Relaxed surfaces of NaCa3CeV3O13 (P1)

Miller indices refer to the conventional cell with roughly a = 9.6 Å, b = 7.0 Å, c = 9.7 Å, alpha = 89.0°, beta = 120.5°, gamma = 92.5°. A slab's termination, or an adsorbate's site, needn't be the most stable one. Unless it was free, the lattice is the bulk crystal's, which may come from another functional.

A (101) slab (12 Ca, 4 Ce, 4 Na, 52 O and 12 V atoms), relaxed in r2SCAN+U with the first 51 atoms held:
84
Lattice="7.0376 0 0 0.5448 16.6984 0 0 0 27.2214" pbc="T T F"
V 2.14 11.659 9.61
O 5.734 14.222 9.684
O 0.804 6.454 9.756
O 5.492 3.993 9.975
Ca 5.501 6.363 10.093
V 2.086 16.516 10.205
O 1.622 1.505 10.274
Ce 5.564 10.309 10.283
O 0.655 11.399 10.449
O 3.312 10.895 10.609
O 2.2 4.425 10.802
O 5.361 0.955 10.905
Ca 3.551 2.588 11.248
O 5.436 8.549 11.152
Na 0.13 2.978 11.345
Ca 7.396 13.819 11.253
Na 3.978 14.175 11.387
O 2.02 8.297 11.458
O 1.94 15.73 11.715
O 5.444 12.389 11.886
O 4.16 6.016 12.075
O 6.779 5.412 12.18
Ce 1.859 6.531 12.326
V 5.377 0.232 12.445
O 5.982 15.239 12.462
Ca 1.942 10.413 12.566
O 1.777 12.754 12.782
O 1.806 2.552 12.953
V 5.307 5.148 13.009
O 6.685 10.318 13.027
O 4.939 3.459 13.137
O 3.962 0.783 13.238
V 5.493 11.493 13.341
O 6.58 0.899 13.483
Ca 5.322 8.383 13.549
O 4.076 10.549 13.543
Ca 1.757 0.079 13.853
O 0.519 7.635 13.949
O 3.573 14.657 13.893
O 3.131 7.675 14.171
V 2.2 13.693 14.156
O 1.977 5.064 14.301
V 1.803 3.357 14.418
O 5.397 5.919 14.492
O 1.012 14.849 14.565
O 5.7 12.389 14.783
Ca 5.709 14.758 14.901
V 1.749 8.214 15.013
Ce 5.226 2.006 15.091
O 1.83 9.901 15.082
O 0.318 3.097 15.257
O 2.363 16.574 6.804
O 5.072 4.266 7.274
O 4.403 14.012 7.32
O 7.162 13.704 7.433
Ce 2.25 14.844 7.582
Ca 1.678 2.041 7.865
O 6.469 1.956 8.122
O 1.72 4.354 8.059
V 5.699 13.37 8.223
O 2.067 10.614 8.3
V 5.251 3.17 8.45
O 5.465 11.612 8.606
O 3.839 2.128 8.697
Ca 5.139 0.128 8.819
O 3.369 6.518 9.136
O 0.844 15.937 9.175
V 2.073 5.324 9.338
Ca 2.155 8.388 9.267
O 3.481 15.961 9.385
O 2.317 13.359 9.467
O 3.072 2.682 15.385
O 5.621 9.387 15.531
O 2.447 12.677 15.479
O 5.103 0.257 15.86
Ca 3.775 10.821 15.899
Ca 7.113 5.872 15.976
Na 3.769 6.412 16.181
Na 7.309 11.084 16.154
O 1.693 7.32 16.434
O 5.694 7.025 17.152
V 5.609 8.806 17.2
O 4.116 9.47 17.653
O 6.856 9.622 17.898

A (101) slab (12 Ca, 4 Ce, 4 Na, 52 O and 12 V atoms), relaxed in r2SCAN+U with the first 18 atoms held:
84
Lattice="7.0376 0 0 0.5448 16.6984 0 0 0 27.2214" pbc="T T F"
O 6.856 9.622 6.813
O 4.116 9.47 7.059
V 5.609 8.806 7.511
O 5.694 7.025 7.559
O 1.693 7.32 8.277
Na 3.769 6.412 8.531
Na 7.309 11.084 8.558
Ca 7.113 5.872 8.735
Ca 3.775 10.821 8.813
O 5.103 0.257 8.852
O 5.621 9.387 9.181
O 2.447 12.677 9.232
O 3.072 2.682 9.327
O 0.318 3.097 9.454
Ce 5.226 2.006 9.621
O 1.83 9.901 9.63
V 1.749 8.214 9.699
Ca 5.709 14.758 9.811
O 5.817 12.355 9.954
O 0.956 14.924 10.07
O 5.371 5.754 10.157
V 1.822 3.392 10.25
O 2.036 5.094 10.358
O 3.155 7.697 10.534
V 2.18 13.782 10.45
O 3.571 14.781 10.641
O 0.503 7.555 10.71
Ca 1.742 0.103 10.947
Ca 5.33 8.311 11.076
O 4.045 10.633 11.222
O 6.583 0.951 11.27
O 3.951 0.803 11.423
V 5.497 11.487 11.407
O 4.913 3.482 11.638
O 1.838 2.602 11.73
V 5.397 5.137 11.732
O 1.794 12.924 11.918
O 6.554 10.227 11.965
Ca 1.894 10.553 12.108
V 5.342 0.259 12.246
O 5.968 15.261 12.229
Ce 1.976 6.478 12.348
O 6.966 5.282 12.372
O 4.41 6.226 12.654
O 5.418 12.462 12.812
O 2.023 15.777 12.959
O 2.079 8.34 13.114
Na 0.118 2.96 13.268
Na 4.004 14.242 13.371
Ca 3.568 2.736 13.516
Ca 7.45 13.951 13.493
O 5.297 0.961 13.789
O 2.332 4.709 13.914
O 3.328 10.857 14.16
O 0.709 11.522 14.152
O 1.656 1.574 14.404
O 5.437 3.872 14.5
Ce 5.636 10.638 14.498
V 2.16 16.583 14.464
O 5.143 8.754 14.809
Ca 5.509 6.146 15.108
O 0.771 6.617 15.065
Ca 2.783 8.587 15.249
V 2.12 11.611 15.158
O 5.814 14.309 15.162
O 3.541 16.013 15.288
O 2.375 13.296 15.402
O 0.9 15.976 15.449
V 2.005 5.49 15.453
O 3.36 6.505 15.795
Ca 5.177 0.142 15.882
O 3.864 2.251 16.075
V 5.317 3.225 16.114
O 5.536 11.823 16.309
O 1.939 10.544 16.406
O 6.499 2.016 16.493
O 1.597 4.384 16.62
V 5.764 13.533 16.664
Ca 1.691 2.137 16.833
O 5.337 4.6 17.017
Ce 2.29 14.933 17.149
O 7.232 13.908 17.449
O 4.457 14.24 17.514
O 1.81 0.003 17.856

A (101) slab with H added as an adsorbate (12 Ca, 4 Ce, 1 H, 4 Na, 52 O and 12 V atoms, net moment 0.1 μB), relaxed in r2SCAN+U with the first 18 atoms held:
85
Lattice="7.0376 0 0 0.5448 16.6984 0 0 0 27.2214" pbc="T T F"
O 6.856 9.622 6.813
O 4.116 9.47 7.059
V 5.609 8.806 7.511
O 5.694 7.025 7.559
O 1.693 7.32 8.277
Na 3.769 6.412 8.531
Na 7.309 11.084 8.558
Ca 7.113 5.872 8.735
Ca 3.775 10.821 8.813
O 5.103 0.257 8.852
O 5.621 9.387 9.181
O 2.447 12.677 9.232
O 3.072 2.682 9.327
O 0.318 3.097 9.454
Ce 5.226 2.006 9.621
O 1.83 9.901 9.63
V 1.749 8.214 9.699
Ca 5.709 14.758 9.811
O 5.813 12.363 9.927
O 0.946 14.906 10.116
V 1.815 3.387 10.248
O 5.394 5.672 10.173
O 1.994 5.09 10.353
O 3.159 7.703 10.538
V 2.199 13.782 10.454
O 3.573 14.81 10.626
O 0.488 7.554 10.696
Ca 1.74 0.107 10.955
Ca 5.333 8.366 11.088
O 4.077 10.62 11.225
O 6.583 0.934 11.287
V 5.524 11.496 11.389
O 3.932 0.846 11.526
O 1.816 2.628 11.753
O 4.962 3.493 11.82
V 5.387 5.149 11.777
O 6.605 10.254 11.922
O 1.872 12.921 11.93
Ca 1.935 10.53 12.134
V 5.351 0.277 12.285
Ce 1.964 6.492 12.348
O 5.935 15.279 12.262
O 6.869 5.395 12.608
O 4.362 6.226 12.656
O 5.465 12.487 12.777
O 1.957 15.77 12.96
O 2.047 8.357 13.16
Na 7.118 2.969 13.339
Na 3.984 14.187 13.347
Ca 7.422 13.895 13.421
Ca 3.535 2.666 13.515
O 5.375 0.984 13.839
O 2.359 4.631 13.97
O 0.778 11.551 14.146
O 3.383 10.834 14.166
O 1.635 1.547 14.451
Ce 5.705 10.617 14.506
V 2.147 16.544 14.469
Ca 5.682 6.356 14.733
O 5.197 8.644 14.681
O 5.481 3.924 14.894
O 0.937 6.584 15.237
Ca 2.881 8.504 15.24
V 2.175 11.553 15.173
O 5.895 14.244 15.169
O 3.559 15.947 15.218
V 2.157 5.414 15.508
O 2.49 13.215 15.505
O 0.93 15.957 15.507
O 3.584 6.352 15.813
Ca 5.719 16.639 15.848
O 3.878 2.059 16.043
V 5.217 3.067 16.333
O 1.961 10.428 16.371
O 5.583 11.803 16.403
O 6.44 1.959 16.681
O 1.836 4.286 16.71
V 5.841 13.491 16.695
Ca 1.687 2.031 16.846
Ce 2.361 14.868 17.161
H 4.223 4.84 17.52
O 7.32 13.863 17.476
O 4.56 14.296 17.516
O 4.927 4.191 17.683
O 2.44 16.658 17.855

A (101) slab with H added as an adsorbate (12 Ca, 4 Ce, 1 H, 4 Na, 52 O and 12 V atoms, net moment 0.5 μB), relaxed in r2SCAN+U with the first 25 atoms held:
85
Lattice="7.0376 0 0 0.5448 16.6984 0 0 0 27.2214" pbc="T T F"
O 2.363 16.574 6.813
O 5.072 4.266 7.284
O 4.403 14.012 7.33
O 7.162 13.704 7.443
Ce 2.25 14.844 7.592
Ca 1.678 2.041 7.875
O 6.469 1.956 8.132
O 1.72 4.354 8.069
V 5.699 13.37 8.233
O 2.067 10.614 8.31
V 5.251 3.17 8.46
O 5.465 11.612 8.616
O 3.839 2.128 8.707
Ca 5.139 0.128 8.828
O 3.369 6.518 9.146
O 0.844 15.937 9.184
V 2.073 5.324 9.348
Ca 2.155 8.388 9.276
O 3.481 15.961 9.395
O 2.317 13.359 9.477
V 2.14 11.659 9.62
O 5.734 14.222 9.694
O 0.804 6.454 9.766
O 5.492 3.993 9.985
Ca 5.501 6.363 10.103
V 2.092 16.504 10.228
O 1.617 1.489 10.361
Ce 5.59 10.604 10.502
O 0.721 11.484 10.613
O 3.324 11.015 10.696
O 2.291 4.486 10.839
O 5.366 0.953 10.896
O 5.482 8.619 10.867
Ca 3.62 2.631 11.112
Ca 7.427 13.875 11.314
Na 0.135 3.018 11.387
Na 3.979 14.199 11.357
O 1.951 8.418 11.51
O 1.969 15.677 11.73
O 5.49 12.558 12.107
O 4.276 6.137 12.171
O 6.832 5.374 12.269
Ce 1.897 6.526 12.331
V 5.328 0.256 12.44
O 5.93 15.261 12.491
Ca 1.902 10.529 12.594
O 4.944 3.396 12.941
V 5.335 5.064 13.007
O 6.636 10.359 13.051
O 1.654 12.865 13.051
O 3.893 0.8 13.194
O 1.722 2.557 13.28
O 6.555 0.911 13.443
Ca 5.313 8.398 13.414
O 4.056 10.69 13.532
V 5.516 11.578 13.493
Ca 1.699 0.063 13.718
O 0.454 7.572 14.143
O 3.152 7.748 14.146
O 3.479 14.694 14.202
O 1.946 5.121 14.448
V 2.063 13.757 14.477
O 5.352 5.522 14.63
V 1.758 3.426 14.711
O 0.896 14.974 14.733
Ca 5.661 14.881 14.858
Ce 5.178 2.047 15.038
O 5.661 12.402 15.007
V 1.783 8.218 15.052
O 1.789 9.92 15.14
O 3.105 2.892 15.642
O 0.23 3.321 15.563
O 5.433 9.385 15.556
O 5.031 0.292 15.817
O 2.213 12.701 15.806
Ca 7.151 5.832 15.902
Ca 3.671 10.987 15.856
Na 3.658 6.053 15.957
Na 7.305 11.163 16.251
O 1.81 7.372 16.517
O 5.578 7.053 17.099
V 5.443 8.747 17.145
H 3.05 8.82 17.73
O 3.799 9.436 17.707
O 6.644 9.545 17.908

A (101) slab with H added as an adsorbate (12 Ca, 4 Ce, 1 H, 4 Na, 52 O and 12 V atoms, net moment 1 μB), relaxed in r2SCAN+U with the first 25 atoms held:
85
Lattice="7.0376 0 0 0.5448 16.6984 0 0 0 27.2214" pbc="T T F"
O 2.363 16.574 6.813
O 5.072 4.266 7.284
O 4.403 14.012 7.33
O 7.162 13.704 7.443
Ce 2.25 14.844 7.592
Ca 1.678 2.041 7.875
O 6.469 1.956 8.132
O 1.72 4.354 8.069
V 5.699 13.37 8.233
O 2.067 10.614 8.31
V 5.251 3.17 8.46
O 5.465 11.612 8.616
O 3.839 2.128 8.707
Ca 5.139 0.128 8.828
O 3.369 6.518 9.146
O 0.844 15.937 9.184
V 2.073 5.324 9.348
Ca 2.155 8.388 9.276
O 3.481 15.961 9.395
O 2.317 13.359 9.477
V 2.14 11.659 9.62
O 5.734 14.222 9.694
O 0.804 6.454 9.766
O 5.492 3.993 9.985
Ca 5.501 6.363 10.103
V 2.092 16.505 10.227
O 1.617 1.491 10.358
Ce 5.593 10.606 10.501
O 0.72 11.486 10.611
O 3.327 11.019 10.695
O 2.289 4.488 10.841
O 5.48 8.616 10.846
O 5.372 0.961 10.898
Ca 3.615 2.632 11.12
Ca 7.432 13.87 11.312
Na 0.135 3.027 11.384
Na 3.978 14.194 11.369
O 1.964 8.423 11.501
O 1.968 15.68 11.729
O 5.49 12.555 12.114
O 4.27 6.159 12.155
O 6.812 5.354 12.305
Ce 1.884 6.537 12.324
V 5.335 0.255 12.438
O 5.943 15.261 12.487
Ca 1.911 10.531 12.602
O 4.886 3.432 12.99
V 5.301 5.093 13.029
O 6.64 10.347 13.021
O 1.674 12.862 13.041
O 3.896 0.802 13.188
O 1.715 2.547 13.258
O 6.553 0.915 13.447
Ca 5.284 8.395 13.382
O 4.074 10.662 13.538
V 5.527 11.561 13.493
Ca 1.703 0.057 13.717
O 0.44 7.567 14.073
O 3.116 7.752 14.156
O 3.506 14.701 14.168
O 1.967 5.101 14.436
V 2.099 13.755 14.462
O 5.296 5.638 14.636
V 1.746 3.409 14.692
O 0.923 14.964 14.733
Ca 5.683 14.854 14.85
Ce 5.153 2.016 15.041
V 1.73 8.234 15.034
O 5.696 12.375 15.008
O 1.767 9.934 15.117
O 0.197 3.346 15.522
O 5.484 9.256 15.545
O 3.057 2.829 15.642
O 5.031 0.258 15.817
Ca 7.156 5.808 15.8
O 2.279 12.707 15.789
Ca 3.694 10.925 15.887
Na 3.612 6.16 15.975
Na 0.377 11.29 16.278
O 1.69 7.344 16.468
V 5.533 8.923 17.218
O 5.565 6.981 17.362
O 4.147 9.682 17.752
O 6.827 9.694 17.85
H 5.653 6.732 18.289

A (101) slab with H added as an adsorbate (12 Ca, 4 Ce, 1 H, 4 Na, 52 O and 12 V atoms, net moment 0.1 μB), relaxed in r2SCAN+U with the first 25 atoms held:
85
Lattice="7.0376 0 0 0.5448 16.6984 0 0 0 27.2214" pbc="T T F"
O 2.363 16.574 6.813
O 5.072 4.266 7.284
O 4.403 14.012 7.33
O 7.162 13.704 7.443
Ce 2.25 14.844 7.592
Ca 1.678 2.041 7.875
O 6.469 1.956 8.132
O 1.72 4.354 8.069
V 5.699 13.37 8.233
O 2.067 10.614 8.31
V 5.251 3.17 8.46
O 5.465 11.612 8.616
O 3.839 2.128 8.707
Ca 5.139 0.128 8.828
O 3.369 6.518 9.146
O 0.844 15.937 9.184
V 2.073 5.324 9.348
Ca 2.155 8.388 9.276
O 3.481 15.961 9.395
O 2.317 13.359 9.477
V 2.14 11.659 9.62
O 5.734 14.222 9.694
O 0.804 6.454 9.766
O 5.492 3.993 9.985
Ca 5.501 6.363 10.103
V 2.091 16.505 10.228
O 1.615 1.49 10.358
Ce 5.593 10.606 10.501
O 0.721 11.486 10.612
O 3.326 11.014 10.694
O 2.288 4.485 10.838
O 5.375 0.956 10.895
O 5.487 8.617 10.865
Ca 3.614 2.627 11.109
Ca 7.43 13.873 11.313
Na 0.132 3.021 11.388
Na 3.98 14.203 11.365
O 1.975 8.414 11.513
O 1.966 15.68 11.731
O 5.482 12.556 12.107
O 4.266 6.148 12.163
O 6.816 5.366 12.293
Ce 1.889 6.523 12.331
V 5.329 0.257 12.438
O 5.94 15.262 12.489
Ca 1.913 10.531 12.594
O 4.913 3.4 12.946
V 5.307 5.066 13.012
O 6.642 10.361 13.024
O 1.669 12.863 13.048
O 3.886 0.801 13.179
O 1.703 2.566 13.274
Ca 5.301 8.394 13.381
O 6.547 0.911 13.451
O 4.07 10.668 13.537
V 5.522 11.569 13.489
Ca 1.697 0.063 13.721
O 0.445 7.577 14.084
O 3.142 7.736 14.194
O 3.501 14.698 14.176
O 1.931 5.12 14.467
V 2.099 13.75 14.471
O 5.289 5.535 14.633
V 1.731 3.423 14.712
O 0.923 14.956 14.75
Ca 5.681 14.872 14.851
Ce 5.148 2.039 15.038
V 1.743 8.227 15.041
O 5.69 12.397 14.999
O 1.789 9.925 15.124
O 0.19 3.326 15.547
O 5.555 9.384 15.517
O 3.062 2.857 15.644
O 5.017 0.28 15.81
O 2.285 12.688 15.792
Ca 7.1 5.823 15.864
Ca 3.722 10.921 15.889
Na 3.613 6.125 16.01
Na 7.392 11.281 16.199
O 1.663 7.399 16.515
O 5.509 7.09 17.077
V 5.549 8.784 17.112
O 4.205 9.553 17.717
H 0.776 8.9 17.799
O 7.053 9.5 17.864

A (101) slab (12 Ca, 4 Ce, 4 Na, 52 O and 12 V atoms), relaxed in r2SCAN+U with the first 25 atoms held:
84
Lattice="7.0376 0 0 0.5448 16.6984 0 0 0 27.2214" pbc="T T F"
O 2.363 16.574 6.813
O 5.072 4.266 7.284
O 4.403 14.012 7.33
O 7.162 13.704 7.443
Ce 2.25 14.844 7.592
Ca 1.678 2.041 7.875
O 6.469 1.956 8.132
O 1.72 4.354 8.069
V 5.699 13.37 8.233
O 2.067 10.614 8.31
V 5.251 3.17 8.46
O 5.465 11.612 8.616
O 3.839 2.128 8.707
Ca 5.139 0.128 8.828
O 3.369 6.518 9.146
O 0.844 15.937 9.184
V 2.073 5.324 9.348
Ca 2.155 8.388 9.276
O 3.481 15.961 9.395
O 2.317 13.359 9.477
V 2.14 11.659 9.62
O 5.734 14.222 9.694
O 0.804 6.454 9.766
O 5.492 3.993 9.985
Ca 5.501 6.363 10.103
V 2.092 16.511 10.223
O 1.616 1.498 10.337
Ce 5.584 10.633 10.517
O 0.71 11.484 10.593
O 5.478 8.661 10.653
O 3.311 10.98 10.696
O 5.372 0.963 10.892
O 2.279 4.5 10.851
Ca 3.61 2.638 11.116
Ca 7.426 13.877 11.32
Na 0.129 3.026 11.361
Na 3.963 14.195 11.41
O 1.953 8.353 11.536
O 1.964 15.7 11.731
O 4.233 6.125 12.148
O 5.478 12.548 12.085
O 6.813 5.439 12.255
V 5.335 0.263 12.433
Ce 1.891 6.526 12.369
O 5.936 15.272 12.487
Ca 1.896 10.564 12.654
O 4.963 3.41 12.944
O 6.606 10.344 12.931
V 5.319 5.096 13.005
O 1.693 12.886 13.012
O 3.905 0.823 13.19
O 1.717 2.553 13.192
O 6.55 0.928 13.446
O 4.044 10.746 13.549
V 5.522 11.578 13.498
Ca 5.35 8.442 13.615
Ca 1.707 0.061 13.73
O 0.485 7.561 14.077
O 3.149 7.739 14.125
O 3.515 14.727 14.178
O 1.949 5.109 14.324
V 2.105 13.769 14.454
V 1.743 3.424 14.619
O 5.316 5.552 14.617
O 0.931 14.99 14.715
O 5.768 12.482 14.935
Ca 5.699 14.874 14.859
Ce 5.169 2.08 14.991
V 1.781 8.232 15.044
O 1.797 9.933 15.089
O 3.087 2.852 15.543
O 0.213 3.301 15.462
O 5.564 9.574 15.496
O 5.054 0.364 15.8
O 2.27 12.724 15.767
Ca 7.119 5.882 15.953
Ca 3.704 10.913 15.979
Na 3.751 6.263 16.153
Na 7.363 11.2 16.296
O 1.775 7.345 16.459
O 5.648 7.13 16.999
V 5.585 8.889 17.143
O 4.12 9.555 17.675
O 6.871 9.616 17.862
